Relaxed structures from a DFT study of these cases:
- H2 adsorbed on Ru(0001), with a full layer of H in fcc hollows
- the reaction H2 → H* + H* on Ru(0001), with a full layer of H in fcc hollows

They can include metastable forms and reference structures, such as a clean host or a free molecule. Learned potentials proposed many of the starting structures, and made any amorphous part.

A slab (H18Ru64), relaxed in r2SCAN+rVV10 with the first 32 atoms held:
82
Lattice="10.788 0 0 -5.394 9.3427 0 0 0 22.5" pbc="T T F"
Ru 0 1.557 6
Ru 2.697 1.557 6
Ru 5.394 1.557 6
Ru 8.091 1.557 6
Ru -1.348 3.893 6
Ru 1.348 3.893 6
Ru 4.045 3.893 6
Ru 6.743 3.893 6
Ru -2.697 6.228 6
Ru 0 6.228 6
Ru 2.697 6.228 6
Ru 5.394 6.228 6
Ru -4.045 8.564 6
Ru -1.348 8.564 6
Ru 1.348 8.564 6
Ru 4.045 8.564 6
Ru 1.348 0.779 8.126
Ru 4.045 0.779 8.126
Ru 6.743 0.779 8.126
Ru 9.44 0.779 8.126
Ru 0 3.114 8.126
Ru 2.697 3.114 8.126
Ru 5.394 3.114 8.126
Ru 8.091 3.114 8.126
Ru -1.348 5.45 8.126
Ru 1.348 5.45 8.126
Ru 4.045 5.45 8.126
Ru 6.743 5.45 8.126
Ru -2.697 7.786 8.126
Ru 0 7.786 8.126
Ru 2.697 7.786 8.126
Ru 5.394 7.786 8.126
Ru -0.003 1.559 10.236
Ru 2.694 1.559 10.235
Ru 5.391 1.559 10.235
Ru 8.088 1.559 10.235
Ru -1.352 3.895 10.235
Ru 1.345 3.895 10.235
Ru 4.042 3.895 10.235
Ru 6.739 3.895 10.235
Ru -2.7 6.231 10.235
Ru -0.003 6.231 10.235
Ru 2.693 6.231 10.235
Ru 5.391 6.231 10.235
Ru -4.049 8.566 10.235
Ru -1.352 8.566 10.235
Ru 1.345 8.567 10.235
Ru 4.042 8.566 10.235
Ru 1.347 0.781 12.344
Ru 4.043 0.78 12.344
Ru 6.741 0.78 12.343
Ru 9.437 0.78 12.343
Ru -0.002 3.116 12.344
Ru 2.695 3.116 12.343
Ru 5.392 3.116 12.343
Ru 8.089 3.115 12.343
Ru -1.351 5.452 12.343
Ru 1.346 5.451 12.343
Ru 4.044 5.451 12.343
Ru 6.74 5.452 12.343
Ru -2.699 7.787 12.343
Ru -0.002 7.787 12.343
Ru 2.695 7.787 12.343
Ru 5.392 7.787 12.342
H 0 0.003 13.374
H 2.695 0.001 13.379
H 5.391 0.002 13.378
H 8.088 0 13.378
H 1.345 2.337 13.378
H 4.043 2.338 13.378
H 6.739 2.338 13.378
H 9.437 2.338 13.379
H -0.003 4.673 13.378
H 2.695 4.672 13.377
H 5.391 4.674 13.378
H 8.089 4.673 13.377
H -1.351 7.009 13.378
H 1.347 7.009 13.378
H 4.042 7.008 13.376
H 6.74 7.009 13.378
H 4.343 8.368 15.798
H 4.701 8.581 16.413

A slab (H18Ru64), relaxed in r2SCAN+rVV10 with the first 32 atoms held:
82
Lattice="10.788 0 0 -5.394 9.3427 0 0 0 22.5" pbc="T T F"
Ru 0 1.557 6
Ru 2.697 1.557 6
Ru 5.394 1.557 6
Ru 8.091 1.557 6
Ru -1.348 3.893 6
Ru 1.348 3.893 6
Ru 4.045 3.893 6
Ru 6.743 3.893 6
Ru -2.697 6.228 6
Ru 0 6.228 6
Ru 2.697 6.228 6
Ru 5.394 6.228 6
Ru -4.045 8.564 6
Ru -1.348 8.564 6
Ru 1.348 8.564 6
Ru 4.045 8.564 6
Ru 1.348 0.779 8.126
Ru 4.045 0.779 8.126
Ru 6.743 0.779 8.126
Ru 9.44 0.779 8.126
Ru 0 3.114 8.126
Ru 2.697 3.114 8.126
Ru 5.394 3.114 8.126
Ru 8.091 3.114 8.126
Ru -1.348 5.45 8.126
Ru 1.348 5.45 8.126
Ru 4.045 5.45 8.126
Ru 6.743 5.45 8.126
Ru -2.697 7.786 8.126
Ru 0 7.786 8.126
Ru 2.697 7.786 8.126
Ru 5.394 7.786 8.126
Ru -0.003 1.559 10.235
Ru 2.693 1.559 10.235
Ru 5.391 1.559 10.235
Ru 8.087 1.559 10.236
Ru -1.352 3.895 10.235
Ru 1.345 3.895 10.236
Ru 4.042 3.894 10.235
Ru 6.739 3.896 10.235
Ru -2.7 6.231 10.235
Ru -0.003 6.231 10.235
Ru 2.693 6.231 10.235
Ru 5.39 6.231 10.235
Ru -4.049 8.566 10.235
Ru -1.352 8.567 10.234
Ru 1.345 8.566 10.236
Ru 4.042 8.567 10.235
Ru 1.345 0.78 12.343
Ru 4.044 0.781 12.343
Ru 6.74 0.78 12.344
Ru 9.438 0.78 12.344
Ru -0.003 3.116 12.343
Ru 2.695 3.116 12.343
Ru 5.392 3.116 12.343
Ru 8.088 3.116 12.344
Ru -1.351 5.451 12.343
Ru 1.347 5.452 12.344
Ru 4.042 5.451 12.342
Ru 6.74 5.452 12.343
Ru -2.699 7.787 12.343
Ru -0.003 7.787 12.343
Ru 2.695 7.787 12.343
Ru 5.391 7.788 12.343
H -0.001 0.001 13.379
H 2.695 0.002 13.376
H 5.389 0 13.378
H 8.089 0.001 13.378
H 1.346 2.337 13.377
H 4.043 2.336 13.377
H 6.741 2.338 13.378
H 9.436 2.338 13.378
H -2.698 4.673 13.378
H -0.005 4.673 13.377
H 2.697 4.672 13.379
H 5.39 4.674 13.377
H -4.048 7.01 13.377
H -1.351 7.008 13.378
H 1.345 7.013 13.377
H 4.043 7.006 13.377
H 10.555 0.277 17.638
H -5.095 9.108 17.567

A slab (H18Ru64), relaxed in r2SCAN+rVV10 with the first 32 atoms held:
82
Lattice="10.788 0 0 -5.394 9.3427 0 0 0 22.5" pbc="T T F"
Ru 0 1.557 6
Ru 2.697 1.557 6
Ru 5.394 1.557 6
Ru 8.091 1.557 6
Ru -1.348 3.893 6
Ru 1.348 3.893 6
Ru 4.045 3.893 6
Ru 6.743 3.893 6
Ru -2.697 6.228 6
Ru 0 6.228 6
Ru 2.697 6.228 6
Ru 5.394 6.228 6
Ru -4.045 8.564 6
Ru -1.348 8.564 6
Ru 1.348 8.564 6
Ru 4.045 8.564 6
Ru 1.348 0.779 8.126
Ru 4.045 0.779 8.126
Ru 6.743 0.779 8.126
Ru 9.44 0.779 8.126
Ru 0 3.114 8.126
Ru 2.697 3.114 8.126
Ru 5.394 3.114 8.126
Ru 8.091 3.114 8.126
Ru -1.348 5.45 8.126
Ru 1.348 5.45 8.126
Ru 4.045 5.45 8.126
Ru 6.743 5.45 8.126
Ru -2.697 7.786 8.126
Ru 0 7.786 8.126
Ru 2.697 7.786 8.126
Ru 5.394 7.786 8.126
Ru -0.003 1.559 10.235
Ru 2.693 1.559 10.235
Ru 5.391 1.559 10.235
Ru 8.088 1.559 10.236
Ru -1.352 3.894 10.235
Ru 1.345 3.896 10.235
Ru 4.042 3.894 10.235
Ru 6.739 3.896 10.235
Ru -2.7 6.231 10.235
Ru -0.003 6.23 10.236
Ru 2.693 6.231 10.235
Ru 5.39 6.23 10.235
Ru -4.049 8.565 10.235
Ru -1.352 8.567 10.235
Ru 1.345 8.566 10.235
Ru 4.042 8.567 10.235
Ru 1.346 0.779 12.342
Ru 4.043 0.781 12.343
Ru 6.74 0.78 12.343
Ru 9.437 0.781 12.344
Ru -0.002 3.116 12.343
Ru 2.695 3.116 12.343
Ru 5.392 3.116 12.343
Ru 8.088 3.116 12.343
Ru -1.351 5.451 12.343
Ru 1.346 5.452 12.344
Ru 4.043 5.45 12.342
Ru 6.74 5.452 12.344
Ru -2.699 7.787 12.343
Ru -0.003 7.787 12.342
Ru 2.695 7.787 12.343
Ru 5.391 7.787 12.343
H 2.696 0.001 13.376
H 5.391 0.002 13.378
H 8.089 0.002 13.379
H 10.784 0.001 13.376
H -1.35 2.338 13.379
H 1.346 2.338 13.375
H 4.042 2.337 13.378
H 6.74 2.336 13.378
H -0.003 4.673 13.378
H 2.695 4.672 13.378
H 5.391 4.673 13.378
H 8.088 4.672 13.378
H -4.048 7.01 13.379
H -1.351 7.008 13.378
H 1.346 7.01 13.378
H 4.043 7.008 13.377
H 1.328 0.793 15.724
H 1.312 0.814 16.467

A slab (H18Ru64), relaxed in r2SCAN+rVV10 with the first 32 atoms held:
82
Lattice="10.788 0 0 -5.394 9.3427 0 0 0 22.5" pbc="T T F"
Ru 0 1.557 6
Ru 2.697 1.557 6
Ru 5.394 1.557 6
Ru 8.091 1.557 6
Ru -1.348 3.893 6
Ru 1.348 3.893 6
Ru 4.045 3.893 6
Ru 6.743 3.893 6
Ru -2.697 6.228 6
Ru 0 6.228 6
Ru 2.697 6.228 6
Ru 5.394 6.228 6
Ru -4.045 8.564 6
Ru -1.348 8.564 6
Ru 1.348 8.564 6
Ru 4.045 8.564 6
Ru 1.348 0.779 8.126
Ru 4.045 0.779 8.126
Ru 6.743 0.779 8.126
Ru 9.44 0.779 8.126
Ru 0 3.114 8.126
Ru 2.697 3.114 8.126
Ru 5.394 3.114 8.126
Ru 8.091 3.114 8.126
Ru -1.348 5.45 8.126
Ru 1.348 5.45 8.126
Ru 4.045 5.45 8.126
Ru 6.743 5.45 8.126
Ru -2.697 7.786 8.126
Ru 0 7.786 8.126
Ru 2.697 7.786 8.126
Ru 5.394 7.786 8.126
Ru -0.003 1.56 10.235
Ru 2.693 1.559 10.235
Ru 5.391 1.56 10.235
Ru 8.088 1.559 10.235
Ru -1.352 3.895 10.235
Ru 1.344 3.895 10.236
Ru 4.042 3.894 10.234
Ru 6.739 3.896 10.235
Ru -2.7 6.231 10.235
Ru -0.004 6.23 10.236
Ru 2.693 6.231 10.235
Ru 5.39 6.231 10.235
Ru -4.049 8.565 10.235
Ru -1.352 8.567 10.235
Ru 1.345 8.566 10.235
Ru 4.042 8.567 10.235
Ru 1.346 0.78 12.343
Ru 4.044 0.781 12.344
Ru 6.74 0.78 12.342
Ru 9.438 0.78 12.344
Ru -0.003 3.116 12.344
Ru 2.694 3.116 12.343
Ru 5.392 3.116 12.343
Ru 8.088 3.116 12.342
Ru -1.351 5.451 12.343
Ru 1.346 5.452 12.344
Ru 4.043 5.451 12.342
Ru 6.74 5.453 12.344
Ru -2.699 7.787 12.343
Ru -0.003 7.787 12.343
Ru 2.695 7.787 12.343
Ru 5.391 7.787 12.343
H 2.695 0.002 13.377
H 5.391 0.001 13.378
H 8.091 0 13.375
H 10.784 0.002 13.379
H 1.347 2.338 13.377
H 4.044 2.338 13.378
H 6.74 2.339 13.375
H 9.436 2.336 13.379
H -0.003 4.673 13.378
H 2.696 4.672 13.378
H 5.39 4.673 13.378
H 8.089 4.672 13.378
H -4.048 7.01 13.378
H -1.351 7.009 13.378
H 1.346 7.011 13.378
H 4.042 7.007 13.377
H 7.767 0.994 16.059
H 7.076 1.216 16.216

A slab (H18Ru64), relaxed in r2SCAN+rVV10 with the first 32 atoms held:
82
Lattice="10.788 0 0 -5.394 9.3427 0 0 0 22.5" pbc="T T F"
Ru 0 1.557 6
Ru 2.697 1.557 6
Ru 5.394 1.557 6
Ru 8.091 1.557 6
Ru -1.348 3.893 6
Ru 1.348 3.893 6
Ru 4.045 3.893 6
Ru 6.743 3.893 6
Ru -2.697 6.228 6
Ru 0 6.228 6
Ru 2.697 6.228 6
Ru 5.394 6.228 6
Ru -4.045 8.564 6
Ru -1.348 8.564 6
Ru 1.348 8.564 6
Ru 4.045 8.564 6
Ru 1.348 0.779 8.126
Ru 4.045 0.779 8.126
Ru 6.743 0.779 8.126
Ru 9.44 0.779 8.126
Ru 0 3.114 8.126
Ru 2.697 3.114 8.126
Ru 5.394 3.114 8.126
Ru 8.091 3.114 8.126
Ru -1.348 5.45 8.126
Ru 1.348 5.45 8.126
Ru 4.045 5.45 8.126
Ru 6.743 5.45 8.126
Ru -2.697 7.786 8.126
Ru 0 7.786 8.126
Ru 2.697 7.786 8.126
Ru 5.394 7.786 8.126
Ru -0.002 1.559 10.235
Ru 2.693 1.559 10.235
Ru 5.391 1.559 10.235
Ru 8.087 1.559 10.236
Ru -1.352 3.894 10.235
Ru 1.345 3.896 10.236
Ru 4.042 3.894 10.235
Ru 6.74 3.896 10.236
Ru -2.7 6.23 10.234
Ru -0.003 6.231 10.236
Ru 2.694 6.231 10.235
Ru 5.391 6.231 10.235
Ru -4.049 8.566 10.235
Ru -1.352 8.567 10.235
Ru 1.345 8.565 10.236
Ru 4.043 8.567 10.235
Ru 1.346 0.779 12.342
Ru 4.044 0.781 12.343
Ru 6.74 0.779 12.343
Ru 9.438 0.781 12.343
Ru -0.002 3.115 12.343
Ru 2.695 3.116 12.343
Ru 5.392 3.115 12.342
Ru 8.089 3.116 12.344
Ru -1.351 5.45 12.343
Ru 1.347 5.452 12.344
Ru 4.043 5.45 12.342
Ru 6.741 5.452 12.344
Ru -2.7 7.786 12.342
Ru -0.002 7.788 12.343
Ru 2.695 7.788 12.343
Ru 5.392 7.787 12.344
H 2.698 0 13.373
H 5.387 0 13.38
H 8.09 0.002 13.378
H 10.785 0 13.377
H 1.346 2.337 13.376
H 4.042 2.336 13.378
H 6.741 2.338 13.377
H 9.436 2.337 13.378
H -2.699 4.673 13.379
H -0.005 4.675 13.376
H 2.696 4.673 13.378
H 5.392 4.674 13.377
H -4.047 7.011 13.379
H -1.352 7.007 13.378
H 1.345 7.013 13.378
H 4.045 7.007 13.377
H 1.485 0.376 15.871
H 1.81 0.81 16.379

A slab (H16Ru64), relaxed in r2SCAN+rVV10 with the first 32 atoms held:
80
Lattice="10.788 0 0 -5.394 9.3427 0 0 0 22.5" pbc="T T F"
Ru 0 1.557 6
Ru 2.697 1.557 6
Ru 5.394 1.557 6
Ru 8.091 1.557 6
Ru -1.348 3.893 6
Ru 1.348 3.893 6
Ru 4.045 3.893 6
Ru 6.743 3.893 6
Ru -2.697 6.228 6
Ru 0 6.228 6
Ru 2.697 6.228 6
Ru 5.394 6.228 6
Ru -4.045 8.564 6
Ru -1.348 8.564 6
Ru 1.348 8.564 6
Ru 4.045 8.564 6
Ru 1.348 0.779 8.126
Ru 4.045 0.779 8.126
Ru 6.743 0.779 8.126
Ru 9.44 0.779 8.126
Ru 0 3.114 8.126
Ru 2.697 3.114 8.126
Ru 5.394 3.114 8.126
Ru 8.091 3.114 8.126
Ru -1.348 5.45 8.126
Ru 1.348 5.45 8.126
Ru 4.045 5.45 8.126
Ru 6.743 5.45 8.126
Ru -2.697 7.786 8.126
Ru 0 7.786 8.126
Ru 2.697 7.786 8.126
Ru 5.394 7.786 8.126
Ru -0.003 1.559 10.236
Ru 2.694 1.559 10.236
Ru 5.39 1.559 10.235
Ru 8.088 1.559 10.235
Ru -1.352 3.895 10.235
Ru 1.345 3.895 10.235
Ru 4.042 3.895 10.235
Ru 6.739 3.895 10.235
Ru -2.7 6.231 10.235
Ru -0.003 6.231 10.235
Ru 2.694 6.231 10.235
Ru 5.391 6.231 10.235
Ru -4.049 8.567 10.235
Ru -1.352 8.566 10.235
Ru 1.345 8.566 10.235
Ru 4.042 8.566 10.235
Ru 1.346 0.78 12.343
Ru 4.043 0.78 12.343
Ru 6.74 0.78 12.343
Ru 9.437 0.78 12.343
Ru -0.002 3.116 12.344
Ru 2.695 3.116 12.343
Ru 5.392 3.116 12.343
Ru 8.089 3.116 12.343
Ru -1.351 5.451 12.343
Ru 1.346 5.451 12.343
Ru 4.043 5.451 12.343
Ru 6.74 5.451 12.343
Ru -2.7 7.787 12.343
Ru -0.002 7.787 12.343
Ru 2.695 7.787 12.343
Ru 5.392 7.787 12.343
H 2.695 0.001 13.378
H 5.392 0.002 13.378
H 8.089 0.002 13.378
H 10.785 0.001 13.378
H 1.346 2.337 13.378
H 4.043 2.337 13.378
H 6.74 2.338 13.377
H 9.437 2.337 13.378
H -0.002 4.674 13.378
H 2.693 4.674 13.378
H 5.393 4.673 13.378
H 8.088 4.674 13.378
H -1.351 7.009 13.378
H 1.346 7.007 13.378
H 4.044 7.009 13.378
H 6.74 7.008 13.378
